Relaxed point defects in Zn2TaN3 (Cmc21)

Each is one defect in a periodic cell, named by the atoms that it adds and removes. Nearby atoms may have rearranged, and its site needn't be the most stable one. Unless it was free, the lattice is the bulk crystal's, which may come from another functional.

One interstitial F atom (FN36Ta12Zn24, charge -1), loosely relaxed in r2SCAN:
73
Lattice="-9.7975 0 0 -4.8988 8.5997 0 0 0 -10.7527" pbc="T T T"
Zn -6.593 3.817 -10.744
Zn -3.2 3.784 -10.737
Zn -11.498 6.666 -10.742
Zn -8.135 6.655 -10.725
Zn -1.973 0.721 -10.552
F -11.177 2.553 -9.931
N -4.956 0.891 -8.793
N -9.654 3.872 -8.761
N -4.894 6.598 -8.81
N -8.33 0.997 -8.726
N -6.426 3.836 -8.718
N -3.323 3.827 -8.678
N -11.387 6.742 -8.713
N -8.251 6.713 -8.706
N -1.657 0.751 -8.503
Ta -9.924 1.915 -8.198
Zn -6.648 1.946 -8.07
Ta -4.874 4.747 -8.081
Zn -11.432 4.814 -8.099
Ta -9.804 7.629 -8.093
Zn -13.039 7.702 -8.062
Zn -3.248 1.904 -8.029
Zn -8.062 4.815 -8.046
Zn -6.579 7.519 -7.924
N -9.818 2.01 -6.198
N -11.368 4.805 -6.054
N -4.886 4.845 -6.092
N -9.795 7.725 -6.107
N -6.482 1.912 -6.048
N -3.351 1.906 -5.994
N -8.195 4.791 -6.02
N -13.149 7.635 -6.04
N -6.467 7.6 -5.918
Ta -9.792 3.873 -5.492
Zn -1.685 0.94 -5.369
Zn -8.146 0.952 -5.432
Ta -4.927 0.992 -5.419
Zn -6.58 3.799 -5.353
Zn -3.186 3.808 -5.363
Zn -11.497 6.684 -5.371
Ta -4.889 6.699 -5.377
Zn -8.132 6.661 -5.319
N -9.788 3.803 -3.522
N -4.917 0.895 -3.441
N -8.2 0.963 -3.415
N -4.883 6.616 -3.393
N -1.562 0.985 -3.335
N -3.314 3.836 -3.333
N -6.452 3.85 -3.329
N -11.367 6.725 -3.349
N -8.234 6.72 -3.307
Ta -9.743 1.935 -2.819
Zn -6.593 1.941 -2.684
Zn -3.192 1.931 -2.673
Zn -11.46 4.815 -2.69
Zn -8.105 4.816 -2.67
Ta -4.874 4.75 -2.711
Ta -9.803 7.637 -2.726
Zn -13.003 7.702 -2.674
Zn -6.582 7.705 -2.675
N -9.529 2.114 -0.937
N -6.492 1.924 -0.662
N -3.426 1.861 -0.668
N -11.348 4.802 -0.683
N -8.194 4.805 -0.655
N -4.873 4.852 -0.732
N -6.472 7.616 -0.65
N -9.821 7.713 -0.745
N -13.139 7.645 -0.649
Zn -8.157 0.966 -0.011
Ta -4.978 0.969 -0.033
Ta -9.781 3.875 -0.046
Ta -4.901 6.713 -0.036

One interstitial F atom (FN36Ta12Zn24, charge +1), loosely relaxed in r2SCAN:
73
Lattice="-9.7975 0 0 -4.8988 8.5997 0 0 0 -10.7527" pbc="T T T"
Zn -3.237 3.859 -10.72
Zn -11.512 6.726 -10.744
Zn -8.13 6.719 -10.724
N -9.791 3.892 -8.961
Ta -9.809 1.889 -8.86
N -8.193 0.899 -8.768
N -4.897 0.877 -8.827
N -1.624 0.907 -8.787
N -4.897 6.604 -8.831
N -3.319 3.819 -8.689
N -6.474 3.858 -8.734
N -11.337 6.666 -8.726
N -8.218 6.692 -8.704
Zn -6.565 1.948 -8.167
Zn -3.195 1.917 -8.051
Ta -4.888 4.746 -8.113
Zn -8.135 4.79 -8.055
Zn -12.998 7.599 -8.134
Ta -9.784 7.613 -8.123
Zn -6.569 7.658 -8.061
Zn -11.435 4.759 -8.012
F -9.852 2.224 -6.82
N -6.384 1.892 -6.141
N -4.882 4.822 -6.125
N -13.044 7.464 -6.101
N -9.772 7.68 -6.134
N -3.246 1.82 -6.018
N -11.231 4.554 -5.982
N -8.233 4.685 -5.969
N -6.432 7.618 -6.047
Zn -7.904 0.731 -5.757
Ta -4.866 0.948 -5.458
Zn -3.15 3.741 -5.378
Zn -6.536 3.752 -5.384
Zn -11.389 6.495 -5.407
Zn -8.102 6.62 -5.407
Ta -4.875 6.682 -5.445
Ta -9.663 3.659 -5.272
Zn -1.775 0.76 -5.162
N -9.088 1.631 -4.52
N -4.968 0.922 -3.474
N -4.926 6.668 -3.464
N -6.497 3.886 -3.371
N -3.39 3.881 -3.372
N -11.401 6.782 -3.398
N -8.264 6.76 -3.399
N -8.319 1.106 -3.273
N -9.918 3.876 -3.272
N -1.724 1.017 -3.174
Zn -13.059 7.712 -2.759
Ta -9.825 7.662 -2.76
Ta -9.97 1.985 -2.652
Zn -6.595 2.015 -2.709
Zn -3.373 2.014 -2.664
Ta -4.932 4.802 -2.748
Zn -11.593 4.915 -2.698
Zn -8.117 4.883 -2.715
Zn -6.624 7.652 -2.668
N -4.913 4.879 -0.763
N -9.811 7.76 -0.773
N -6.484 1.958 -0.682
N -11.464 4.868 -0.695
N -8.195 4.872 -0.716
N -6.479 7.632 -0.664
N -13.154 7.652 -0.724
N -3.399 1.966 -0.646
N -9.834 2.051 -0.479
Ta -9.827 4.049 -0.153
Zn -8.045 0.909 -0.117
Zn -1.849 0.891 -0.085
Ta -4.94 1.011 -0.051
Ta -4.912 6.728 -0.061
Zn -6.611 3.858 -0.011

One interstitial F atom (FN36Ta12Zn24, charge +3), loosely relaxed in r2SCAN:
73
Lattice="-9.7975 0 0 -4.8988 8.5997 0 0 0 -10.7527" pbc="T T T"
Ta -9.763 1.859 -8.884
N -9.763 3.855 -8.876
N -8.153 0.895 -8.75
N -4.903 0.88 -8.841
N -3.287 3.853 -8.768
N -4.862 6.593 -8.848
N -8.232 6.681 -8.758
N -1.597 0.897 -8.746
N -6.43 3.833 -8.728
N -11.346 6.7 -8.742
Zn -3.224 1.954 -8.198
Zn -6.554 7.585 -8.178
Zn -6.578 1.936 -8.09
Ta -4.853 4.741 -8.129
Zn -11.441 4.803 -8.104
Zn -8.077 4.797 -8.107
Zn -12.989 7.637 -8.071
Ta -9.779 7.615 -8.145
F -9.785 2.087 -6.61
N -3.359 1.949 -6.153
N -9.777 7.727 -6.152
N -8.257 4.72 -6.055
N -4.85 4.839 -6.132
N -6.471 7.533 -6.138
N -6.498 1.896 -6.049
N -11.265 4.728 -6.039
N -13.109 7.607 -6.048
Zn -1.893 0.769 -5.823
Ta -4.897 0.994 -5.496
Ta -9.757 3.767 -5.472
Ta -4.89 6.695 -5.46
Zn -6.555 3.801 -5.405
Zn -3.174 3.808 -5.417
Zn -11.434 6.635 -5.423
Zn -8.134 6.632 -5.439
Zn -7.845 0.726 -5.234
N -1.061 1.295 -4.079
N -4.881 0.902 -3.511
N -9.703 3.764 -3.456
N -4.9 6.664 -3.469
N -3.274 3.832 -3.4
N -6.405 3.87 -3.392
N -11.357 6.74 -3.41
N -8.241 6.701 -3.431
N -8.165 1.005 -3.272
N -1.584 0.944 -2.971
Ta -4.838 4.781 -2.784
Ta -9.787 7.635 -2.787
Zn -6.482 2.005 -2.686
Zn -11.459 4.839 -2.743
Zn -8.041 4.831 -2.73
Zn -12.994 7.632 -2.679
Ta -9.615 1.996 -2.609
Zn -3.469 2.038 -2.618
Zn -6.626 7.414 -2.611
N -4.855 4.859 -0.81
N -9.766 7.742 -0.807
N -6.409 1.943 -0.682
N -3.314 1.937 -0.664
N -11.359 4.839 -0.749
N -8.13 4.83 -0.732
N -13.103 7.625 -0.683
N -6.433 7.634 -0.679
N -9.73 2.065 -0.405
Zn -7.942 0.873 -0.057
Zn -1.761 0.891 -0.084
Ta -4.881 0.985 -0.058
Ta -9.756 4.063 -0.078
Ta -4.863 6.697 -0.07
Zn -6.539 3.838 0
Zn -3.161 3.861 -0.032
Zn -11.455 6.695 -0.005
Zn -8.099 6.705 -0.006

One interstitial F atom (FN36Ta12Zn24, atomic moments summing to 0.7 μB), loosely relaxed in r2SCAN:
73
Lattice="-9.7975 0 0 -4.8988 8.5997 0 0 0 -10.7527" pbc="T T T"
Zn -6.603 3.805 -10.737
Zn -3.21 3.77 -10.724
Zn -8.133 6.646 -10.743
Zn -11.484 6.653 -10.735
F -1.374 2.239 -9.769
N -4.92 0.91 -8.814
N -4.902 6.615 -8.809
N -8.324 1 -8.711
N -9.699 3.847 -8.738
N -6.442 3.844 -8.715
N -3.32 3.836 -8.681
N -8.26 6.695 -8.731
N -11.382 6.753 -8.714
N -1.679 0.812 -8.068
Zn -6.629 1.949 -8.077
Ta -9.851 1.951 -8.074
Zn -11.457 4.836 -8.071
Ta -4.885 4.756 -8.093
Ta -9.796 7.64 -8.115
Zn -13.03 7.698 -8.057
Zn -3.307 1.956 -7.972
Zn -8.079 4.813 -8.041
Zn -6.596 7.476 -7.995
N -6.48 1.924 -6.053
N -9.743 2.05 -6.102
N -4.889 4.854 -6.109
N -9.79 7.737 -6.129
N -11.366 4.819 -6.043
N -8.186 4.81 -6.016
N -13.137 7.638 -6.037
N -6.469 7.606 -5.954
N -3.374 1.945 -5.93
Zn -8.103 0.938 -5.412
Zn -1.706 0.939 -5.417
Ta -4.942 0.994 -5.407
Ta -9.783 3.923 -5.449
Zn -3.194 3.854 -5.356
Zn -11.488 6.697 -5.36
Ta -4.884 6.706 -5.395
Zn -6.576 3.808 -5.349
Zn -8.141 6.686 -5.337
N -9.79 3.817 -3.48
N -4.94 0.884 -3.429
N -8.189 0.959 -3.4
N -1.57 0.976 -3.358
N -4.891 6.624 -3.412
N -6.458 3.855 -3.32
N -3.318 3.882 -3.335
N -11.372 6.715 -3.33
N -8.247 6.706 -3.317
Ta -9.746 1.924 -2.866
Zn -3.251 1.967 -2.792
Zn -6.59 1.949 -2.667
Zn -11.464 4.814 -2.656
Zn -8.112 4.811 -2.652
Ta -4.887 4.765 -2.705
Ta -9.807 7.628 -2.717
Zn -13.008 7.693 -2.672
Zn -6.582 7.65 -2.743
N -9.672 1.995 -0.932
N -3.404 1.91 -0.758
N -4.891 4.856 -0.72
N -6.479 7.611 -0.666
N -9.805 7.72 -0.733
Zn -1.696 0.937 -0.558
N -6.489 1.9 -0.641
N -8.262 4.742 -0.632
N -11.35 4.75 -0.627
N -13.132 7.627 -0.645
Ta -4.923 0.986 -0.054
Zn -8.138 0.941 -0.004
Ta -9.813 3.796 -0.004
Ta -4.903 6.717 -0.04

One interstitial F atom (FN36Ta12Zn24, charge +2, atomic moments summing to 0.7 μB), loosely relaxed in r2SCAN:
73
Lattice="-9.7975 0 0 -4.8988 8.5997 0 0 0 -10.7527" pbc="T T T"
Zn -3.244 3.856 -10.733
Zn -8.125 6.718 -10.736
N -9.806 3.875 -8.893
N -8.195 0.905 -8.752
N -4.897 0.884 -8.835
N -1.636 0.906 -8.764
Ta -9.817 1.879 -8.846
N -4.917 6.606 -8.837
N -3.333 3.83 -8.7
N -6.484 3.871 -8.744
N -11.342 6.679 -8.741
N -8.23 6.691 -8.715
Zn -6.562 1.962 -8.193
Zn -13.013 7.593 -8.164
Zn -3.211 1.931 -8.07
Zn -11.467 4.787 -8.051
Zn -8.137 4.797 -8.061
Ta -4.902 4.752 -8.115
Ta -9.789 7.619 -8.133
Zn -6.584 7.649 -8.068
F -9.841 2.123 -6.701
N -6.401 1.938 -6.159
N -4.896 4.833 -6.12
N -13.076 7.492 -6.124
N -9.787 7.702 -6.142
N -3.287 1.861 -6.036
N -11.266 4.626 -6.002
N -8.289 4.685 -5.981
N -6.459 7.607 -6.048
Zn -7.885 0.746 -5.838
Ta -4.897 0.973 -5.477
Zn -6.57 3.782 -5.379
Zn -3.192 3.77 -5.378
Zn -11.415 6.561 -5.416
Zn -8.138 6.615 -5.411
Ta -4.888 6.692 -5.447
Ta -9.76 3.691 -5.349
Zn -1.918 0.717 -5.206
N -8.842 1.528 -4.319
N -4.935 0.921 -3.491
N -4.904 6.673 -3.464
N -6.499 3.868 -3.369
N -3.381 3.878 -3.372
N -11.369 6.757 -3.409
N -8.239 6.755 -3.399
N -1.645 1.032 -3.258
N -9.915 3.847 -3.345
N -8.271 1.047 -3.158
Ta -4.93 4.799 -2.76
Ta -9.803 7.656 -2.77
Zn -6.474 2.015 -2.667
Zn -3.323 2.013 -2.675
Zn -11.568 4.891 -2.699
Zn -8.123 4.868 -2.719
Zn -13.006 7.606 -2.695
Zn -6.596 7.654 -2.677
Ta -9.951 2.011 -2.617
N -4.915 4.878 -0.78
N -9.807 7.758 -0.786
N -6.48 1.956 -0.669
N -3.385 1.959 -0.666
N -11.456 4.856 -0.698
N -8.211 4.859 -0.72
N -6.48 7.643 -0.678
N -13.153 7.651 -0.7
N -9.842 2.07 -0.438
Zn -8.044 0.912 -0.103
Zn -1.848 0.89 -0.064
Ta -4.928 1.006 -0.057
Ta -9.831 4.064 -0.09
Ta -4.92 6.724 -0.065
Zn -6.616 3.864 -0.016
Zn -11.503 6.723 0

One interstitial Ni atom (N36NiTa12Zn24, charge +2, atomic moments summing to 1.8 μB), loosely relaxed in r2SCAN:
73
Lattice="-9.7975 0 0 -4.8988 8.5997 0 0 0 -10.7527" pbc="T T T"
Zn -8.076 0.917 -10.742
Zn -6.579 3.778 -10.738
Zn -8.127 6.64 -10.731
Zn -11.474 6.698 -10.735
Ni -2.408 2.298 -9.664
N -4.976 0.848 -8.788
N -9.783 3.726 -8.825
N -3.297 3.735 -8.767
N -4.917 6.59 -8.812
N -8.244 0.95 -8.723
N -1.593 0.977 -8.665
N -6.452 3.825 -8.712
N -11.394 6.672 -8.716
N -8.256 6.691 -8.72
Ta -9.767 1.887 -8.082
Ta -4.877 4.719 -8.147
Zn -8.089 4.81 -8.053
Ta -9.829 7.578 -8.086
Zn -6.622 7.647 -8.064
Zn -13.025 7.652 -8.059
Zn -6.632 1.93 -8.027
Zn -11.467 4.793 -8.048
Zn -3.543 1.806 -7.734
N -4.881 4.811 -6.176
N -9.78 1.975 -6.106
N -9.807 7.698 -6.106
N -6.452 1.876 -6.014
N -11.366 4.764 -6.041
N -8.212 4.753 -6.049
N -13.137 7.613 -6.047
N -6.476 7.626 -6.044
N -3.34 1.873 -5.843
Ta -4.908 6.688 -5.474
Zn -8.106 0.902 -5.387
Zn -1.64 0.897 -5.35
Zn -6.578 3.78 -5.381
Zn -3.2 3.828 -5.352
Ta -9.788 3.855 -5.444
Zn -11.501 6.656 -5.361
Zn -8.122 6.65 -5.377
Ta -4.942 0.929 -5.335
N -9.774 3.772 -3.469
N -4.889 6.611 -3.492
N -4.887 0.874 -3.353
N -8.179 0.952 -3.368
N -6.452 3.827 -3.357
N -8.25 6.68 -3.352
N -1.525 0.945 -3.283
N -3.309 3.848 -3.315
N -11.363 6.733 -3.345
Ta -9.718 1.905 -2.805
Zn -3.192 1.943 -2.782
Ta -4.9 4.765 -2.774
Zn -6.574 7.583 -2.786
Zn -6.567 1.936 -2.671
Zn -11.429 4.828 -2.742
Zn -8.092 4.795 -2.692
Ta -9.788 7.601 -2.698
Zn -13.014 7.665 -2.689
N -9.696 1.988 -0.819
N -4.93 4.861 -0.776
N -8.198 4.742 -0.657
N -11.282 4.831 -0.706
N -6.487 7.534 -0.715
N -13.141 7.624 -0.658
N -9.774 7.736 -0.704
Zn -1.526 0.829 -0.6
N -6.418 1.882 -0.639
N -3.254 1.941 -0.617
Zn -3.219 4.042 -0.302
Ta -9.764 3.846 -0.069
Ta -4.88 0.977 -0.019
Ta -4.906 6.708 -0.043

One interstitial Ni atom (N36NiTa12Zn24, charge +4, atomic moments summing to 1.7 μB), loosely relaxed in r2SCAN:
73
Lattice="-9.7975 0 0 -4.8988 8.5997 0 0 0 -10.7527" pbc="T T T"
Ta -4.88 0.976 -10.741
Zn -6.559 3.775 -10.74
Zn -8.12 6.645 -10.727
Zn -11.47 6.687 -10.733
Ni -2.447 2.437 -9.607
N -5.001 0.826 -8.768
N -1.642 1.002 -8.759
N -9.786 3.72 -8.824
N -4.926 6.578 -8.815
N -8.249 0.945 -8.731
N -3.295 3.741 -8.705
N -6.474 3.821 -8.706
N -11.413 6.658 -8.718
N -8.264 6.682 -8.717
Ta -9.771 1.88 -8.109
Ta -4.904 4.713 -8.136
Zn -13.043 7.642 -8.058
Ta -9.847 7.558 -8.074
Zn -6.624 7.629 -8.082
Zn -6.642 1.925 -8.01
Zn -11.46 4.797 -8.038
Zn -8.103 4.803 -8.049
Zn -3.524 1.682 -7.714
N -4.899 4.818 -6.167
N -9.784 1.971 -6.142
N -13.14 7.618 -6.054
N -6.482 7.64 -6.077
N -9.812 7.697 -6.095
N -6.473 1.876 -6.007
N -11.386 4.767 -6.03
N -8.216 4.767 -6.045
N -3.344 1.87 -5.831
Ta -9.789 3.847 -5.457
Ta -4.919 6.694 -5.479
Zn -8.117 0.905 -5.368
Zn -6.58 3.776 -5.377
Zn -3.23 3.826 -5.356
Zn -11.512 6.669 -5.354
Zn -8.116 6.669 -5.36
Ta -4.959 0.93 -5.333
Zn -1.629 0.898 -5.347
N -9.759 3.752 -3.487
N -4.9 6.623 -3.501
N -8.178 0.946 -3.352
N -6.467 3.822 -3.365
N -11.359 6.75 -3.358
N -4.876 0.884 -3.345
N -1.519 0.937 -3.303
N -3.305 3.858 -3.286
N -8.239 6.688 -3.342
Zn -3.17 1.929 -2.911
Ta -9.725 1.894 -2.784
Zn -11.384 4.836 -2.795
Ta -4.925 4.78 -2.79
Zn -6.566 1.938 -2.66
Zn -8.091 4.791 -2.689
Ta -9.782 7.615 -2.688
Zn -6.563 7.606 -2.739
Zn -13.023 7.657 -2.677
N -9.701 1.992 -0.796
N -4.922 4.848 -0.794
N -11.24 4.849 -0.747
N -8.172 4.75 -0.661
N -13.131 7.615 -0.655
N -6.474 7.552 -0.694
N -9.765 7.752 -0.698
N -6.404 1.88 -0.631
Zn -3.166 3.989 -0.621
N -3.212 1.97 -0.505
Zn -1.495 0.826 -0.382
Ta -9.739 3.858 -0.079
Zn -8.063 0.912 0
Ta -4.893 6.687 -0.048

One interstitial Ni atom (N36NiTa12Zn24), loosely relaxed in r2SCAN:
73
Lattice="-9.7975 0 0 -4.8988 8.5997 0 0 0 -10.7527" pbc="T T T"
Zn -1.663 0.93 -10.743
Zn -6.579 3.774 -10.744
Zn -8.097 6.651 -10.742
Ni -11.448 3.483 -9.036
N -9.585 3.617 -8.944
N -8.21 0.944 -8.763
N -4.871 0.908 -8.819
N -4.925 6.596 -8.823
N -11.388 6.848 -8.751
N -1.557 0.867 -8.716
N -6.496 3.817 -8.728
N -3.412 3.826 -8.714
N -8.258 6.68 -8.724
Ta -9.786 1.824 -8.1
Zn -6.594 1.92 -8.082
Ta -4.945 4.741 -8.103
Zn -8.141 4.785 -8.069
Zn -6.597 7.6 -8.054
Zn -13.086 7.705 -8.063
Ta -9.778 7.659 -8.108
Zn -3.204 1.858 -8.022
Zn -11.685 5.25 -7.725
N -9.794 1.983 -6.108
N -4.913 4.835 -6.111
N -9.794 7.715 -6.122
N -6.466 1.889 -6.049
N -3.332 1.879 -6.015
N -8.252 4.755 -6.035
N -13.141 7.613 -6.039
N -6.478 7.607 -6.028
N -11.399 4.817 -5.883
Zn -8.111 0.926 -5.394
Zn -1.679 0.91 -5.384
Ta -4.911 0.973 -5.418
Ta -9.812 3.843 -5.416
Zn -6.606 3.779 -5.382
Zn -3.246 3.772 -5.358
Zn -8.122 6.652 -5.362
Ta -4.915 6.696 -5.42
Zn -11.486 6.746 -5.284
N -8.2 0.931 -3.378
N -4.904 0.875 -3.438
N -1.562 0.938 -3.369
N -9.773 3.736 -3.443
N -6.459 3.819 -3.364
N -4.903 6.604 -3.442
N -3.329 3.811 -3.335
N -11.357 6.718 -3.298
N -8.23 6.692 -3.343
Ta -9.772 1.849 -2.797
Ta -4.895 4.738 -2.751
Zn -6.581 1.923 -2.69
Zn -3.194 1.904 -2.709
Zn -11.471 4.795 -2.725
Zn -8.086 4.798 -2.697
Ta -9.777 7.62 -2.712
Zn -13.019 7.66 -2.668
Zn -6.584 7.655 -2.679
N -9.752 1.915 -0.835
N -4.894 4.824 -0.769
N -6.45 1.883 -0.67
N -3.32 1.863 -0.692
N -11.332 4.758 -0.71
N -8.175 4.775 -0.686
N -13.13 7.589 -0.658
N -6.455 7.623 -0.663
N -9.778 7.706 -0.732
Ta -9.745 3.793 -0.164
Ta -4.888 0.973 -0.054
Zn -3.225 3.795 -0.146
Ta -4.908 6.688 -0.057
Zn -8.089 0.894 -0.02
Zn -11.476 6.623 -0.011

One interstitial Ni atom (N36NiTa12Zn24, charge +3, atomic moments summing to 0.9 μB), loosely relaxed in r2SCAN:
73
Lattice="-9.7975 0 0 -4.8988 8.5997 0 0 0 -10.7527" pbc="T T T"
Zn -8.082 0.924 -10.748
Zn -6.575 3.784 -10.743
Zn -8.127 6.648 -10.733
Zn -11.479 6.705 -10.734
Ni -2.433 2.279 -9.646
N -5.003 0.84 -8.783
N -9.769 3.721 -8.823
N -3.267 3.698 -8.792
N -4.928 6.582 -8.812
N -8.253 0.946 -8.723
N -1.637 0.991 -8.67
N -6.456 3.82 -8.704
N -11.407 6.662 -8.715
N -8.264 6.693 -8.724
Ta -4.873 4.703 -8.168
Ta -9.766 1.889 -8.085
Zn -8.093 4.815 -8.051
Ta -9.842 7.569 -8.08
Zn -6.638 1.926 -8.004
Zn -11.44 4.785 -8.048
Zn -13.033 7.637 -8.047
Zn -6.635 7.622 -8.046
Zn -3.587 1.784 -7.712
N -4.875 4.797 -6.207
N -9.777 1.967 -6.119
N -8.207 4.753 -6.052
N -9.809 7.697 -6.103
N -6.459 1.871 -6.004
N -11.366 4.756 -6.047
N -13.14 7.609 -6.045
N -6.475 7.628 -6.049
N -3.345 1.867 -5.835
Ta -4.908 6.674 -5.487
Zn -8.109 0.893 -5.373
Zn -6.574 3.779 -5.381
Zn -3.199 3.827 -5.351
Ta -9.782 3.852 -5.45
Zn -11.505 6.645 -5.359
Zn -8.124 6.647 -5.373
Ta -4.951 0.923 -5.321
Zn -1.641 0.89 -5.343
N -9.764 3.776 -3.477
N -4.886 6.608 -3.504
N -8.177 0.954 -3.358
N -6.443 3.828 -3.358
N -8.248 6.685 -3.352
N -4.877 0.882 -3.337
N -1.524 0.95 -3.276
N -3.302 3.86 -3.311
N -11.36 6.741 -3.347
Ta -9.712 1.913 -2.803
Zn -3.187 1.955 -2.827
Zn -11.412 4.836 -2.751
Ta -4.898 4.771 -2.767
Zn -6.569 7.579 -2.791
Zn -6.565 1.94 -2.67
Zn -8.082 4.8 -2.701
Ta -9.785 7.602 -2.693
Zn -13.014 7.664 -2.69
N -9.698 1.997 -0.814
N -4.921 4.863 -0.763
N -11.259 4.847 -0.71
N -8.184 4.752 -0.661
N -6.491 7.55 -0.714
N -13.143 7.631 -0.653
N -9.776 7.75 -0.696
Zn -1.529 0.843 -0.644
N -6.422 1.887 -0.632
N -3.241 1.971 -0.571
Zn -3.189 4.057 -0.339
Ta -9.748 3.857 -0.073
Ta -4.895 0.978 -0.006
Ta -4.91 6.716 -0.045

One interstitial Ni atom (N72NiTa24Zn48, charge +1, atomic moments summing to 0.9 μB), loosely relaxed in r2SCAN:
145
Lattice="9.7975 5.7332 -5.3764 9.7975 -5.7332 5.3764 0 -11.4663 -5.3764" pbc="T T T"
Ni 9.799 -5.974 -8.97
N 9.798 -1.892 -8.844
N 6.407 -7.632 -8.744
N 13.188 -7.63 -8.743
N 8.282 -4.722 -8.683
N 11.315 -4.722 -8.682
Ta 9.799 -3.684 -8.036
Zn 7.817 -6.63 -7.861
Zn 11.781 -6.622 -7.858
N 9.799 -9.454 -6.151
N 9.799 1.921 -6.195
N 4.887 -6.616 -6.136
N 14.711 -6.616 -6.136
N 9.799 -3.69 -6.066
N 3.327 -9.571 -6.033
N 6.464 -9.554 -6.042
N 13.131 -9.553 -6.043
N 16.269 -9.572 -6.032
N 8.212 -6.684 -5.96
N 11.384 -6.685 -5.958
N 6.47 -3.843 -6.04
N 13.125 -3.841 -6.039
N 8.225 -0.969 -6.037
N 11.371 -0.97 -6.036
Ta 9.796 3.814 -5.572
Zn 1.676 -10.536 -5.427
Ta 4.902 -10.487 -5.437
Zn 8.112 -10.526 -5.385
Zn 11.483 -10.525 -5.385
Ta 14.692 -10.486 -5.437
Zn 17.92 -10.536 -5.425
Zn 3.2 -7.673 -5.379
Zn 16.396 -7.673 -5.379
Ta 9.797 -7.618 -5.408
Ta 4.896 -4.755 -5.425
Ta 14.697 -4.755 -5.426
Zn 6.582 -1.94 -5.379
Zn 13.013 -1.939 -5.378
Ta 9.797 -1.835 -5.371
Zn 8.105 0.93 -5.392
Zn 11.491 0.93 -5.392
Zn 6.551 -7.677 -5.33
Zn 13.045 -7.678 -5.329
Zn 8.112 -4.767 -5.331
Zn 11.483 -4.766 -5.331
N 9.794 3.67 -3.572
N 9.796 -13.435 -3.453
N 4.907 -10.577 -3.451
N 14.687 -10.577 -3.451
N 6.497 -13.364 -3.359
N 13.098 -13.362 -3.359
N 8.232 -10.481 -3.357
N 11.363 -10.481 -3.357
N 9.796 -7.707 -3.435
N 16.269 -7.635 -3.35
N 1.587 -4.763 -3.375
N 4.896 -4.844 -3.445
N 14.697 -4.845 -3.444
N 18.009 -4.763 -3.375
N 9.796 -1.958 -3.396
N 3.343 -1.893 -3.363
N 6.465 -1.892 -3.353
N 13.129 -1.891 -3.352
N 16.252 -1.895 -3.364
N 4.895 0.894 -3.443
N 14.698 0.894 -3.443
N 8.223 0.969 -3.359
N 11.372 0.969 -3.36
N 3.328 -7.634 -3.35
N 6.459 -7.621 -3.323
N 13.136 -7.62 -3.322
N 8.23 -4.748 -3.322
N 11.366 -4.749 -3.322
Ta 9.798 1.878 -2.764
Ta 4.953 -12.437 -2.744
Zn 8.131 -12.383 -2.706
Zn 11.463 -12.382 -2.705
Ta 14.644 -12.439 -2.744
Ta 9.798 -9.57 -2.739
Zn 3.262 -9.517 -2.68
Zn 6.591 -9.521 -2.685
Zn 13.004 -9.52 -2.685
Zn 16.337 -9.517 -2.68
Ta 4.89 -6.7 -2.734
Ta 14.708 -6.701 -2.735
Zn 1.703 -6.635 -2.683
Zn 8.109 -6.648 -2.678
Zn 11.486 -6.649 -2.677
Zn 17.894 -6.635 -2.684
Zn 3.214 -3.785 -2.694
Zn 6.576 -3.786 -2.682
Ta 9.799 -3.827 -2.722
Zn 13.019 -3.785 -2.683
Zn 16.381 -3.785 -2.694
Ta 4.902 -0.971 -2.746
Ta 14.695 -0.971 -2.746
Zn 8.1 -0.921 -2.679
Zn 11.495 -0.92 -2.679
Zn 6.578 1.934 -2.694
Zn 13.017 1.935 -2.695
N 9.799 -15.207 -0.767
N 9.799 -9.481 -0.755
N 4.894 -6.613 -0.754
N 14.703 -6.614 -0.755
N 4.905 -0.881 -0.76
N 14.692 -0.88 -0.761
N 8.229 -12.429 -0.683
N 11.368 -12.43 -0.682
N 6.459 -9.571 -0.665
N 13.136 -9.57 -0.665
N 8.23 -6.703 -0.656
N 11.365 -6.704 -0.655
N 3.334 -3.833 -0.665
N 6.463 -3.834 -0.659
N 13.133 -3.832 -0.659
N 16.261 -3.834 -0.665
N 9.799 -3.744 -0.743
N 1.587 -0.974 -0.711
N 8.229 -0.955 -0.657
N 11.366 -0.955 -0.657
N 18.007 -0.973 -0.712
Ta 9.797 -13.333 -0.076
Ta 9.797 -7.622 -0.052
Ta 4.898 -4.752 -0.052
Ta 14.695 -4.752 -0.052
Ta 9.797 -1.877 -0.057
Zn 8.107 -10.537 -0.017
Zn 11.488 -10.538 -0.017
Zn 6.58 -7.673 -0.013
Zn 13.015 -7.672 -0.012
Zn 8.109 -4.802 -0.01
Zn 11.486 -4.803 -0.01
Zn 3.214 -1.935 -0.021
Zn 6.589 -1.937 -0.014
Zn 13.006 -1.936 -0.014
Zn 16.38 -1.935 -0.022
N 9.797 -7.717 1.934
N 8.232 -4.752 2.017
N 11.363 -4.754 2.018
Ta 9.798 -9.601 2.584
Zn 8.1 -6.656 2.641
Zn 11.495 -6.656 2.642
Ta 9.799 -3.833 2.62
Zn 6.59 -3.795 2.685
Zn 13.006 -3.793 2.684
